Relaxed point defects in Ba4SiN4 (P-43n)

Each is one defect in a periodic cell, named by the atoms that it adds and removes. Nearby atoms may have rearranged, and its site needn't be the most stable one. Unless it was free, the lattice is the bulk crystal's, which may come from another functional.

One N vacancy (Ba32N31Si8, charge +3), loosely relaxed in r2SCAN+rVV10:
71
Lattice="11.1182 0 0 0 11.1182 0 0 0 11.1182" pbc="T T T"
Si 2.897 5.418 0.109
Ba 3.898 9.57 0.835
N 0.97 9.937 0.847
Ba 7.329 1.512 0.947
N 1.824 4.265 0.948
N 9.963 0.853 0.979
N 9.454 6.594 1.015
N 7.444 4.498 1.092
N 3.682 6.397 1.393
Ba 0.968 7.316 1.504
Ba 10.258 3.731 1.565
Ba 6.378 6.968 1.581
Ba 1.651 1.645 1.652
N 4.293 0.949 1.783
Ba 4.803 3.797 1.766
Ba 9.357 9.318 1.813
N 6.528 10.085 2.041
Si 5.428 0.117 2.88
N 6.402 1.403 3.673
Ba 1.523 10.246 3.733
Ba 7.516 3.828 3.836
Ba 1.752 4.808 3.817
Ba 3.834 7.54 3.808
Ba 9.555 0.841 3.888
Ba 9.431 6.545 3.929
N 4.447 10.293 4.06
N 0.946 1.812 4.276
N 6.459 6.461 4.381
N 10.264 4.07 4.457
N 1.056 7.432 4.489
N 10.02 9.396 4.499
Ba 7.038 9.285 4.646
Ba 3.818 1.763 4.802
Si 0.102 2.892 5.42
Si 11.088 8.434 5.559
Si 5.738 5.754 5.742
Ba 6.969 1.61 6.388
N 1.377 3.691 6.404
N 4.375 6.473 6.447
N 10.08 2.034 6.517
N 6.458 4.408 6.478
Ba 3.95 9.438 6.539
N 10.032 7.394 6.601
N 1.01 9.424 6.604
Ba 1.591 6.398 6.979
Ba 9.299 4.644 7.065
Ba 1.489 0.969 7.324
Ba 9.635 10.38 7.328
N 4.498 1.084 7.427
N 6.6 10.048 7.385
Ba 3.814 3.842 7.525
Ba 7.528 7.535 7.545
Si 5.559 11.106 8.427
Ba 4.635 7.051 9.28
Ba 1.814 9.364 9.316
N 6.614 1.016 9.417
Ba 9.334 1.813 9.352
Ba 6.55 3.945 9.433
N 4.485 10.044 9.38
Ba 0.836 3.912 9.568
Ba 10.377 7.326 9.644
N 0.859 0.953 9.947
N 9.384 4.479 10.041
N 9.96 9.972 9.982
N 2.044 6.508 10.073
N 7.407 6.609 10.056
Ba 3.736 1.564 10.237
N 4.088 4.464 10.28
Ba 7.302 9.648 10.386
Si 10.998 10.992 11.002
Si 8.442 5.554 11.11

One N vacancy (Ba32N31Si8, charge -3), relaxed in r2SCAN+rVV10:
71
Lattice="11.1182 0 0 0 11.1182 0 0 0 11.1182" pbc="T T T"
Si 0.024 0.007 0.018
N 3.839 6.63 0.814
Ba 7.132 1.557 0.925
N 1.867 4.477 0.883
Ba 3.807 9.542 0.91
N 9.314 6.755 0.97
N 10.139 1.071 1.06
N 7.396 4.568 1.052
N 1.057 10.085 1.054
Ba 4.618 4.003 1.539
Ba 10.122 3.795 1.569
Ba 0.961 7.081 1.579
Ba 1.776 1.81 1.768
Ba 6.348 7.033 1.761
Ba 9.453 9.33 1.797
N 6.694 10.032 1.829
N 4.501 0.959 1.862
Si 5.584 11.009 2.835
Ba 7.111 3.833 3.717
Ba 9.526 0.896 3.776
Ba 3.729 7.136 3.849
N 4.536 9.89 3.77
Ba 1.522 10.146 3.77
N 6.589 0.922 3.889
Ba 9.476 6.435 3.93
Ba 1.541 4.665 3.995
N 0.938 1.834 4.515
N 9.821 3.706 4.579
N 6.855 6.527 4.623
N 1.077 7.422 4.58
N 10.066 9.405 4.605
Ba 3.952 1.529 4.679
Ba 7.126 9.281 4.7
Si 10.991 2.806 5.607
Si 5.777 5.75 5.729
Si 11.092 8.374 5.654
Ba 7.103 1.769 6.383
Ba 3.966 9.439 6.419
N 4.638 6.796 6.509
N 0.905 3.886 6.584
N 10.039 7.329 6.632
N 6.497 4.52 6.713
N 10.056 1.799 6.75
N 0.997 9.326 6.777
Ba 3.82 3.77 7.125
Ba 9.262 4.741 7.105
Ba 1.779 6.399 7.089
Ba 1.554 0.896 7.178
N 6.64 10.049 7.338
N 4.586 1.105 7.419
Ba 7.476 7.509 7.44
Ba 9.566 10.367 7.375
Si 5.634 11.098 8.371
Ba 4.769 7.136 9.281
N 6.731 0.988 9.365
Ba 6.394 3.982 9.43
Ba 1.827 9.398 9.373
N 4.552 10.069 9.359
Ba 9.322 1.8 9.47
Ba 0.854 3.768 9.497
Ba 10.329 7.373 9.548
N 3.705 4.575 9.759
N 7.338 6.609 9.99
N 1.721 6.666 9.988
N 1.067 1.01 10.084
N 9.391 4.564 10.062
N 10.081 10.105 10.135
Ba 3.788 1.556 10.157
Ba 7.343 9.548 10.371
Si 2.79 5.591 10.914
Si 8.366 5.629 11.07

One N vacancy (Ba32N31Si8, charge +1), relaxed in r2SCAN+rVV10:
71
Lattice="11.1182 0 0 0 11.1182 0 0 0 11.1182" pbc="T T T"
Si 2.779 5.535 0.023
Si 8.343 5.575 0.015
Ba 7.316 1.566 0.869
Ba 3.803 9.57 0.859
N 10.068 0.996 1.023
N 1.75 4.42 0.971
N 9.353 6.675 1.003
N 1.05 10.067 0.996
N 7.372 4.574 1.156
N 3.744 6.507 1.189
Ba 10.229 3.783 1.541
Ba 0.879 7.319 1.548
Ba 4.734 3.911 1.608
N 4.442 0.971 1.723
Ba 1.751 1.742 1.743
Ba 6.389 7.099 1.715
Ba 9.357 9.343 1.768
N 6.705 10.132 1.857
Si 5.544 0.027 2.767
Ba 9.538 0.859 3.802
N 6.493 1.198 3.751
Ba 7.306 3.824 3.806
Ba 3.784 7.334 3.812
N 4.522 10.046 3.777
Ba 1.509 10.235 3.801
Ba 1.618 4.733 3.919
Ba 9.359 6.45 3.992
N 0.957 1.767 4.4
N 10.012 3.796 4.53
N 6.589 6.627 4.538
N 10.091 9.307 4.463
N 1.121 7.362 4.556
Ba 3.927 1.599 4.737
Ba 7.087 9.374 4.675
Si 0.004 2.775 5.526
Si 11.116 8.338 5.573
Si 5.69 5.719 5.711
Ba 7.109 1.728 6.404
N 1.163 3.751 6.502
Ba 4.002 9.376 6.453
N 6.602 4.549 6.611
N 4.521 6.621 6.619
N 10.034 7.324 6.589
N 10.116 1.827 6.665
N 1.002 9.335 6.673
Ba 9.377 4.688 7.084
Ba 1.716 6.4 7.095
Ba 1.538 0.883 7.31
Ba 3.801 3.792 7.32
N 6.596 10.048 7.31
Ba 9.601 10.299 7.31
N 4.574 1.147 7.371
Ba 7.45 7.455 7.455
Si 5.588 0.01 8.334
N 6.694 1.002 9.336
Ba 1.781 9.346 9.335
N 4.475 10.097 9.294
Ba 9.353 1.776 9.354
Ba 6.451 3.998 9.364
Ba 4.684 7.081 9.375
Ba 0.853 3.819 9.573
Ba 10.298 7.308 9.611
N 1 1.02 10.042
N 3.806 4.525 10.048
N 7.328 6.591 10.048
N 9.292 4.448 10.108
N 1.844 6.669 10.115
N 10.073 10.047 10.065
Ba 3.782 1.522 10.213
Ba 7.298 9.619 10.312
Si 11.105 11.092 11.092

One N vacancy (Ba32N31Si8, charge -1, atomic moments summing to 1 μB), relaxed in r2SCAN+rVV10:
71
Lattice="11.1182 0 0 0 11.1182 0 0 0 11.1182" pbc="T T T"
Si 0.025 0.012 0.011
Ba 7.18 1.575 0.897
N 1.827 4.47 0.927
Ba 3.779 9.556 0.881
N 10.118 1.065 1.043
N 3.813 6.593 0.961
N 9.3 6.772 0.956
N 7.396 4.601 1.11
N 1.065 10.109 1.055
Ba 4.682 3.991 1.547
Ba 10.18 3.84 1.553
Ba 0.887 7.203 1.564
Ba 6.398 7.114 1.75
N 4.469 0.935 1.836
Ba 1.778 1.793 1.762
Ba 9.422 9.354 1.781
N 6.731 10.076 1.814
Si 5.585 11.028 2.8
N 4.574 9.864 3.731
Ba 9.541 0.89 3.762
N 6.558 0.996 3.849
Ba 7.212 3.815 3.773
Ba 3.764 7.237 3.8
Ba 1.522 10.213 3.807
Ba 1.565 4.676 3.969
Ba 9.434 6.439 3.963
N 0.933 1.834 4.467
N 6.658 6.545 4.538
N 10.106 9.356 4.524
N 9.829 3.699 4.601
N 1.136 7.406 4.598
Ba 3.969 1.548 4.7
Ba 7.155 9.325 4.693
Si 11.023 2.786 5.596
Si 11.11 8.357 5.623
Si 5.703 5.709 5.71
Ba 7.145 1.748 6.409
Ba 3.969 9.406 6.424
N 0.986 3.849 6.561
N 6.526 4.494 6.62
N 4.532 6.657 6.552
N 10.011 7.324 6.589
N 10.095 1.787 6.749
N 0.979 9.323 6.764
Ba 9.313 4.715 7.14
Ba 1.753 6.407 7.137
Ba 1.554 0.888 7.237
Ba 3.805 3.761 7.221
N 6.607 10.011 7.301
N 4.599 1.121 7.401
Ba 7.444 7.459 7.433
Ba 9.575 10.326 7.367
Si 5.625 11.091 8.339
N 6.76 0.957 9.316
Ba 4.72 7.137 9.33
N 4.529 10.076 9.33
Ba 9.341 1.788 9.44
Ba 6.408 3.983 9.413
Ba 1.8 9.395 9.355
Ba 0.865 3.772 9.541
Ba 10.308 7.359 9.555
N 3.703 4.59 9.833
N 7.317 6.594 9.986
N 1.06 1.025 10.074
N 9.348 4.527 10.086
N 1.748 6.706 10.061
N 10.103 10.09 10.117
Ba 3.827 1.526 10.197
Ba 7.343 9.571 10.335
Si 2.772 5.592 11.007
Si 8.346 5.624 11.085

One N vacancy (Ba32N31Si8, charge +2, atomic moments summing to 0.3 μB), loosely relaxed in r2SCAN+rVV10:
71
Lattice="11.1182 0 0 0 11.1182 0 0 0 11.1182" pbc="T T T"
Si 8.433 5.559 0.024
Si 2.883 5.421 0.069
Ba 3.897 9.563 0.824
N 0.953 9.926 0.834
N 1.831 4.234 0.901
N 9.943 0.839 0.952
Ba 7.315 1.517 0.958
N 9.478 6.581 1.039
N 7.446 4.518 1.143
N 3.681 6.39 1.347
Ba 0.967 7.31 1.507
Ba 1.618 1.613 1.615
Ba 10.236 3.729 1.581
Ba 6.351 6.956 1.611
Ba 4.768 3.758 1.727
N 4.253 0.906 1.802
Ba 9.349 9.29 1.815
N 6.557 10.09 1.999
Si 5.429 0.073 2.866
N 6.384 1.354 3.679
Ba 1.55 10.237 3.736
Ba 1.72 4.774 3.767
Ba 3.845 7.434 3.838
Ba 9.538 0.828 3.892
Ba 7.412 3.85 3.855
Ba 9.427 6.518 3.955
N 4.47 10.189 4.01
N 0.898 1.822 4.235
N 10.169 4.015 4.475
N 6.563 6.574 4.49
N 1.11 7.436 4.504
N 10.052 9.371 4.485
Ba 7.046 9.316 4.672
Ba 3.766 1.719 4.767
Si 0.062 2.872 5.419
Si 0.005 8.426 5.56
Si 5.784 5.805 5.793
Ba 6.959 1.625 6.362
N 1.338 3.685 6.384
N 10.085 1.992 6.546
Ba 3.962 9.444 6.522
N 6.565 4.516 6.587
N 4.484 6.589 6.562
N 10.087 7.395 6.622
N 1.036 9.452 6.587
Ba 1.613 6.367 6.958
Ba 9.324 4.679 7.053
Ba 1.498 0.969 7.309
Ba 9.658 10.385 7.312
N 4.518 1.137 7.435
Ba 3.836 3.855 7.422
N 6.625 10.101 7.388
Ba 7.573 7.572 7.582
Si 5.566 0.022 8.421
Ba 9.306 1.818 9.348
Ba 4.671 7.046 9.314
Ba 1.82 9.349 9.289
Ba 6.527 3.964 9.429
N 4.483 10.071 9.359
N 6.599 1.043 9.45
Ba 0.82 3.915 9.559
Ba 10.383 7.315 9.67
N 0.846 0.934 9.925
N 9.95 9.955 9.961
N 9.357 4.471 10.067
N 2 6.535 10.078
N 7.403 6.631 10.11
Ba 3.729 1.575 10.221
N 4.036 4.479 10.185
Ba 7.297 9.674 10.39
Si 10.981 10.974 10.979

One N vacancy (Ba32N31Si8, charge -2, atomic moments summing to 0.5 μB), relaxed in r2SCAN+rVV10:
71
Lattice="11.1182 0 0 0 11.1182 0 0 0 11.1182" pbc="T T T"
Si 0.055 0.015 0.022
Ba 7.144 1.559 0.894
N 1.812 4.491 0.924
N 3.81 6.61 0.909
Ba 3.802 9.538 0.882
N 9.277 6.782 0.952
N 10.162 1.084 1.055
N 7.393 4.581 1.079
N 1.105 10.129 1.066
Ba 4.658 4.005 1.515
Ba 0.869 7.185 1.532
Ba 10.165 3.834 1.559
Ba 1.797 1.795 1.799
Ba 6.389 7.085 1.766
Ba 9.429 9.365 1.784
N 6.731 10.038 1.786
N 4.516 0.931 1.853
Si 5.613 10.985 2.804
N 4.587 9.829 3.72
Ba 9.545 0.908 3.761
Ba 7.14 3.825 3.756
Ba 3.753 7.213 3.804
Ba 1.523 10.168 3.805
N 6.606 0.905 3.873
Ba 1.554 4.663 3.976
Ba 9.445 6.426 3.97
N 0.918 1.878 4.487
N 9.778 3.708 4.603
N 6.707 6.537 4.568
N 1.088 7.405 4.586
N 10.091 9.403 4.564
Ba 4.021 1.499 4.694
Ba 7.181 9.314 4.716
Si 10.98 2.825 5.607
Si 11.083 8.366 5.636
Si 5.695 5.721 5.714
Ba 7.155 1.756 6.391
Ba 3.99 9.436 6.427
N 4.537 6.71 6.537
N 0.918 3.907 6.566
N 9.979 7.34 6.593
N 6.488 4.501 6.657
N 10.074 1.806 6.759
N 0.972 9.297 6.789
Ba 1.56 0.906 7.136
Ba 1.76 6.417 7.127
Ba 3.807 3.75 7.186
Ba 9.279 4.742 7.157
N 6.641 10.045 7.305
N 4.615 1.13 7.439
Ba 7.42 7.474 7.419
Ba 9.585 10.354 7.392
Si 5.658 11.101 8.36
N 6.789 0.964 9.336
Ba 4.734 7.116 9.332
Ba 1.812 9.415 9.349
N 4.574 10.068 9.346
Ba 6.389 3.964 9.42
Ba 9.358 1.792 9.472
Ba 0.874 3.756 9.517
Ba 10.309 7.363 9.524
N 3.674 4.585 9.812
N 7.322 6.578 9.966
N 1.717 6.701 10.039
N 1.075 1.01 10.058
N 9.377 4.543 10.08
Ba 3.8 1.504 10.184
N 10.12 10.078 10.16
Ba 7.355 9.531 10.342
Si 2.752 5.601 10.982
Si 8.348 5.62 11.07

One Ba vacancy (Ba31N32Si8, charge -2), relaxed in r2SCAN+rVV10:
71
Lattice="11.1182 0 0 0 11.1182 0 0 0 11.1182" pbc="T T T"
Si 0.076 0.078 0.083
Ba 7.294 1.498 0.779
N 4.068 6.752 0.809
N 1.308 10.146 0.806
N 7.409 4.433 1.023
N 9.363 6.62 0.953
Ba 3.925 9.492 0.991
N 1.987 4.835 1.187
N 10.168 0.803 1.332
Ba 10.7 3.431 1.406
Ba 0.801 7.283 1.501
Ba 4.544 3.994 1.703
Ba 6.561 7.024 1.698
Ba 9.327 9.408 1.786
N 6.758 10.046 1.831
N 4.83 1.179 1.951
Si 5.734 11.065 2.872
Ba 1.388 10.686 3.432
Ba 7.293 3.714 3.694
Ba 3.702 7.277 3.703
N 4.571 9.978 3.726
Ba 9.477 0.992 3.926
N 6.748 0.828 4.041
Ba 1.7 4.536 3.986
Ba 9.466 6.279 3.96
N 6.609 6.382 4.415
N 1.024 7.402 4.436
N 10.138 9.528 4.37
Ba 3.974 1.692 4.508
N 4.447 4.429 4.454
N 9.986 3.734 4.554
Ba 7.198 9.251 4.743
N 1.191 1.969 4.829
Si 11.086 8.463 5.423
Si 5.475 5.477 5.471
Si 11.061 2.88 5.722
Ba 3.951 9.469 6.27
N 4.436 6.63 6.372
N 9.837 7.527 6.397
Ba 7.004 1.727 6.546
N 6.39 4.452 6.625
N 0.949 9.344 6.635
N 10.039 1.831 6.737
N 0.817 4.046 6.751
Ba 1.712 6.55 7.021
Ba 9.261 4.737 7.221
Ba 7.235 7.229 7.231
Ba 1.5 0.791 7.276
Ba 3.707 3.689 7.265
Ba 9.522 10.231 7.321
N 4.439 1.023 7.391
N 6.385 9.823 7.535
Si 5.419 11.086 8.46
Ba 4.74 7.223 9.238
N 6.636 0.951 9.331
Ba 9.419 1.784 9.314
Ba 1.785 9.336 9.413
Ba 1.004 3.924 9.491
Ba 6.276 3.97 9.466
Ba 10.233 7.34 9.537
N 4.361 10.154 9.532
N 7.552 6.391 9.833
N 3.733 4.567 9.965
N 1.845 6.755 10.039
N 9.544 4.357 10.146
N 10.117 10.141 10.132
N 0.808 1.316 10.162
Ba 7.326 9.531 10.224
Ba 3.443 1.417 10.685
Si 8.479 5.413 11.088
Si 2.893 5.732 11.056

One Si vacancy (Ba32N32Si7, charge -4), relaxed in r2SCAN+rVV10:
71
Lattice="11.1182 0 0 0 11.1182 0 0 0 11.1182" pbc="T T T"
Si 8.372 5.545 0.002
Si 0.088 11.108 0.008
Ba 7.262 1.625 0.739
N 9.392 6.675 0.939
Ba 3.825 9.686 0.864
N 10.19 1.075 0.986
N 1.113 10.127 1.11
N 7.383 4.609 1.157
Ba 1.227 6.938 1.176
N 4.064 7.032 1.276
Ba 4.317 4.398 1.374
N 1.545 4.262 1.452
Ba 10.108 3.657 1.711
Ba 9.633 9.189 1.713
N 4.735 1.073 1.794
Ba 1.794 1.691 1.905
Ba 6.596 7.245 1.866
N 6.891 10.152 1.855
Si 5.751 11.108 2.818
Ba 7.023 3.844 3.645
Ba 9.422 0.775 3.686
N 4.63 10.032 3.736
Ba 3.764 7.471 3.844
N 6.673 1.037 3.915
Ba 9.408 6.297 3.942
Ba 1.45 10.148 3.884
Ba 1.717 4.681 4.121
N 0.9 1.816 4.442
N 6.486 6.531 4.453
N 0.84 7.359 4.497
N 9.986 9.451 4.529
Ba 4.082 1.679 4.588
N 9.773 3.706 4.6
N 4.416 4.469 4.595
Ba 7.223 9.242 4.761
Si 10.915 2.728 5.537
Si 5.463 5.575 5.551
Si 10.919 8.364 5.579
Ba 7.247 1.874 6.345
N 4.449 6.705 6.514
N 9.791 7.38 6.525
Ba 4.082 9.43 6.533
N 9.997 1.629 6.585
N 0.836 3.732 6.625
N 6.479 4.597 6.642
N 0.901 9.287 6.671
Ba 1.729 6.421 6.991
Ba 9.422 4.8 7.187
N 6.676 10.097 7.196
Ba 1.473 0.987 7.254
Ba 3.785 3.657 7.258
N 4.651 1.119 7.369
Ba 9.433 10.318 7.422
Ba 7.036 7.274 7.483
Si 5.75 0.027 8.289
Ba 6.59 3.873 9.229
Ba 1.779 9.42 9.207
N 6.885 0.972 9.269
N 4.718 10.062 9.301
Ba 9.644 1.898 9.404
Ba 10.098 7.454 9.419
Ba 4.304 6.73 9.736
N 1.531 6.839 9.667
N 4.043 4.106 9.83
Ba 1.225 4.182 9.948
N 1.125 0.954 10.018
N 7.378 6.501 9.981
N 10.174 10.036 10.145
N 9.347 4.395 10.167
Ba 3.838 1.448 10.25
Ba 7.236 9.512 10.375

One interstitial N atom (Ba32N33Si8, charge +1), loosely relaxed in r2SCAN+rVV10:
73
Lattice="11.1182 0 0 0 11.1182 0 0 0 11.1182" pbc="T T T"
Si 8.366 5.652 0.013
Ba 6.785 1.692 0.793
N 10.486 1.051 1.04
N 3.815 6.655 1.028
N 9.345 6.812 0.974
Ba 3.839 9.591 0.955
N 1.208 10.168 1.029
N 9.213 1.156 1.068
N 1.817 4.554 1.05
N 7.422 4.665 1.175
Ba 0.883 7.278 1.516
Ba 10.132 3.818 1.6
Ba 9.437 9.44 1.735
Ba 4.712 4.253 1.822
Ba 6.452 7.236 1.771
Ba 1.903 1.9 1.858
N 6.779 10.202 1.925
N 4.464 1.027 1.99
Si 5.598 11.098 2.941
N 4.585 9.885 3.745
Ba 3.72 7.328 3.786
Ba 1.499 10.313 3.847
Ba 9.437 0.907 3.874
Ba 7.27 3.766 3.853
N 6.515 1.021 4.04
Ba 1.639 4.686 4.041
Ba 9.313 6.401 3.955
N 6.475 6.491 4.441
N 10.094 9.396 4.408
N 0.975 1.801 4.499
N 0.984 7.314 4.498
N 9.937 3.756 4.577
N 4.336 4.521 4.597
Ba 7.179 9.295 4.74
Ba 4.02 1.823 4.774
Si 11.041 8.341 5.511
Si 11.048 2.77 5.595
Si 5.442 5.543 5.562
Ba 4.069 9.442 6.339
N 9.852 7.411 6.477
Ba 7.071 1.78 6.555
N 0.989 3.772 6.638
N 6.468 4.497 6.604
N 4.47 6.642 6.588
N 10.023 1.743 6.66
N 0.967 9.254 6.663
Ba 1.773 6.443 7.017
Ba 9.359 4.727 7.102
Ba 1.433 0.82 7.297
Ba 7.248 7.277 7.308
Ba 9.5 10.234 7.324
Ba 3.731 3.783 7.407
N 6.507 9.903 7.414
N 4.46 1.017 7.47
Si 5.557 11.057 8.408
Ba 1.93 9.217 9.234
N 6.751 0.981 9.25
Ba 9.336 1.774 9.424
Ba 6.442 4.09 9.389
Ba 4.758 7.184 9.382
Ba 10.262 7.35 9.485
N 4.56 10.101 9.538
Ba 0.836 3.911 9.606
N 1.814 6.646 10.027
N 7.38 6.616 9.988
N 10.283 10.113 10.046
N 1.125 1.159 10.085
N 3.836 4.538 10.064
N 9.364 4.522 10.144
Ba 3.75 1.557 10.211
Ba 7.372 9.658 10.327
Si 0.293 11.048 10.971
Si 2.818 5.591 11.089

One interstitial N atom (Ba32N33Si8, charge +3), loosely relaxed in r2SCAN+rVV10:
73
Lattice="11.1182 0 0 0 11.1182 0 0 0 11.1182" pbc="T T T"
Si 0.059 0.07 0.082
N 7.616 4.388 0.723
Ba 7.219 1.43 0.891
Ba 3.767 9.595 0.915
N 1.882 4.487 1.038
N 3.882 6.587 1.007
N 10.174 1.152 1.107
N 9.309 6.754 1.059
N 1.022 10.133 1.146
Ba 0.881 7.308 1.524
N 4.53 0.994 1.832
Ba 1.901 1.75 1.838
Ba 10.433 3.765 1.772
Ba 4.685 4.14 1.787
Ba 6.373 7.325 1.834
Ba 9.384 9.401 1.775
N 6.684 10.042 1.789
Si 5.591 11.049 2.81
N 4.569 9.92 3.746
Ba 9.591 0.842 3.841
N 6.619 0.984 3.84
Ba 7.369 3.745 3.842
Ba 3.754 7.322 3.828
Ba 1.516 10.217 3.859
Ba 9.379 6.485 4.047
Ba 1.75 4.728 4.131
N 6.572 6.474 4.364
N 1.014 1.838 4.454
N 4.491 4.448 4.483
N 9.991 3.784 4.583
N 1.165 7.405 4.646
N 10.118 9.326 4.567
Ba 4.053 1.702 4.672
Ba 7.091 9.382 4.759
Si 5.548 5.492 5.475
Si 11.111 2.772 5.577
Si 0.011 8.303 5.665
Ba 3.957 9.368 6.422
Ba 7.123 1.724 6.465
N 6.626 4.458 6.48
N 4.578 6.562 6.526
N 1.05 3.779 6.63
N 10.002 7.256 6.596
N 10.106 1.76 6.658
N 0.935 9.241 6.88
Ba 9.438 4.643 7.146
Ba 3.713 3.741 7.215
Ba 1.829 6.433 7.217
Ba 7.3 7.246 7.245
Ba 9.525 10.302 7.223
Ba 1.525 0.864 7.316
N 4.535 1.092 7.358
N 6.498 9.918 7.395
Si 5.528 11.098 8.345
Ba 6.286 4.041 9.171
N 6.69 0.995 9.279
Ba 4.673 7.21 9.337
Ba 9.346 1.64 9.411
Ba 10.364 7.576 9.386
Ba 1.834 9.482 9.409
N 4.446 10.139 9.393
Ba 0.924 3.73 9.652
N 3.686 4.605 9.871
N 7.371 6.651 9.946
N 1.131 1.047 10.156
N 9.2 4.476 10.239
N 1.753 6.739 10.154
Ba 7.298 9.54 10.185
N 10.082 10.181 10.167
Ba 3.869 1.58 10.286
N 8.396 3.669 10.99
Si 2.804 5.608 11.072
Si 8.381 5.918 11.071

One interstitial N atom (Ba32N33Si8, charge -1), loosely relaxed in r2SCAN+rVV10:
73
Lattice="11.1182 0 0 0 11.1182 0 0 0 11.1182" pbc="T T T"
Ba 7.301 1.61 0.759
N 4.08 6.866 0.838
Ba 3.788 9.572 0.898
N 0.883 9.9 0.895
N 10.028 0.942 1.01
N 9.459 6.646 1.017
N 7.484 4.518 1.071
N 1.973 4.986 1.138
N 2.026 3.579 1.312
Ba 10.393 3.701 1.618
Ba 0.879 7.322 1.595
N 4.743 1.111 1.681
Ba 4.559 4.117 1.74
Ba 6.552 7.106 1.653
Ba 1.834 1.25 1.822
Ba 9.403 9.29 1.804
N 6.829 10.125 1.942
Si 5.646 0.044 2.775
N 4.455 10.094 3.649
Ba 9.375 0.78 3.743
Ba 7.236 3.782 3.747
Ba 3.696 7.221 3.701
N 6.548 1.082 3.926
Ba 1.687 4.441 3.998
Ba 9.375 6.274 3.956
Ba 1.388 10.167 4.111
N 6.559 6.506 4.393
N 0.911 1.67 4.456
N 1.02 7.242 4.523
N 9.96 9.165 4.538
N 9.874 3.609 4.565
N 4.394 4.555 4.592
Ba 3.99 1.711 4.653
Ba 6.999 9.264 4.672
Si 5.513 5.605 5.528
Si 11.001 2.615 5.554
Si 11.044 8.173 5.602
Ba 4.008 9.449 6.314
Ba 7.126 1.838 6.477
N 4.541 6.765 6.465
N 10.018 1.61 6.63
N 1 3.593 6.63
N 6.506 4.582 6.623
N 10.057 7.137 6.625
N 0.961 9.216 6.655
Ba 1.805 6.33 7.062
Ba 9.496 4.622 7.219
Ba 9.479 10.232 7.24
N 4.542 1.054 7.289
Ba 3.864 3.75 7.327
Ba 7.449 7.239 7.255
Ba 1.525 0.934 7.403
N 6.482 9.857 7.454
Si 5.538 11.102 8.341
N 6.687 1.035 9.246
Ba 4.888 7.4 9.155
Ba 9.434 1.814 9.321
Ba 1.812 9.42 9.293
N 4.435 10.193 9.41
Ba 6.432 4.167 9.454
Ba 10.362 7.39 9.567
Ba 1.085 3.851 9.866
N 7.568 6.547 9.94
N 9.997 10.136 9.936
N 3.842 4.666 9.988
N 1.973 6.859 9.958
N 1.026 0.987 10.093
N 9.546 4.44 10.148
Ba 3.884 1.618 10.324
Ba 7.359 9.652 10.292
Si 3.03 5.902 10.946
Si 11.036 11.06 11.042
Si 8.527 5.523 11.113

One interstitial N atom (Ba32N33Si8, charge -3), loosely relaxed in r2SCAN+rVV10:
73
Lattice="11.1182 0 0 0 11.1182 0 0 0 11.1182" pbc="T T T"
Ba 3.709 9.579 0.736
N 9.778 0.579 0.848
N 7.261 4.662 0.931
N 9.143 6.896 0.947
N 0.863 9.823 0.925
Ba 7.188 1.531 0.994
N 1.862 4.433 0.978
N 3.736 6.627 1.03
N 9.871 1.931 1.209
Ba 0.789 7.29 1.54
Ba 10.076 4.275 1.592
Ba 1.444 1.768 1.707
Ba 4.64 4.005 1.705
N 6.366 10.006 1.687
N 4.253 0.989 1.766
Ba 6.391 7.135 1.821
Ba 9.258 9.357 1.971
Si 5.357 11.065 2.713
N 6.472 1.051 3.634
Ba 3.775 7.324 3.728
Ba 9.679 1.059 3.827
Ba 7.299 3.594 3.822
N 4.39 10.043 3.797
Ba 1.514 10.259 3.818
Ba 1.699 4.705 3.979
Ba 9.274 6.401 4.195
N 4.718 4.628 4.36
N 1.176 7.303 4.522
N 10.048 9.143 4.545
Ba 3.95 1.785 4.635
N 10.316 3.747 4.554
N 6.605 6.861 4.572
N 1.123 1.597 4.715
Ba 7.1 9.683 4.683
Si 5.67 5.658 5.487
Si 0.078 8.242 5.584
Si 0.185 2.751 5.695
N 6.786 4.6 6.409
Ba 4.035 9.293 6.353
Ba 7.073 1.834 6.604
N 1.36 3.721 6.629
N 4.59 6.515 6.617
N 10.226 7.168 6.63
N 1.085 9.307 6.605
N 10.228 1.962 6.878
Ba 9.681 10.455 7.107
N 4.537 1.054 7.219
Ba 9.409 4.596 7.153
Ba 1.807 6.307 7.164
Ba 3.954 3.828 7.277
Ba 7.453 7.42 7.268
Ba 1.709 0.807 7.416
N 6.542 9.966 7.424
Si 5.481 11.11 8.316
Ba 1.78 9.218 9.22
N 4.302 10.161 9.248
N 6.541 1.056 9.305
Ba 4.738 7.21 9.33
Ba 6.442 4.057 9.468
Ba 10.286 7.341 9.488
Ba 9.341 1.793 9.595
Ba 0.808 3.789 9.63
N 10.135 10.032 9.759
N 3.761 4.603 9.912
N 7.213 6.76 9.942
N 9.296 4.771 9.964
N 1.716 6.619 10.073
N 1.02 0.957 10.198
Ba 7.419 9.646 10.246
Ba 3.819 1.615 10.305
Si 11.099 10.863 10.947
Si 8.237 5.778 10.998
Si 2.778 5.585 11.058
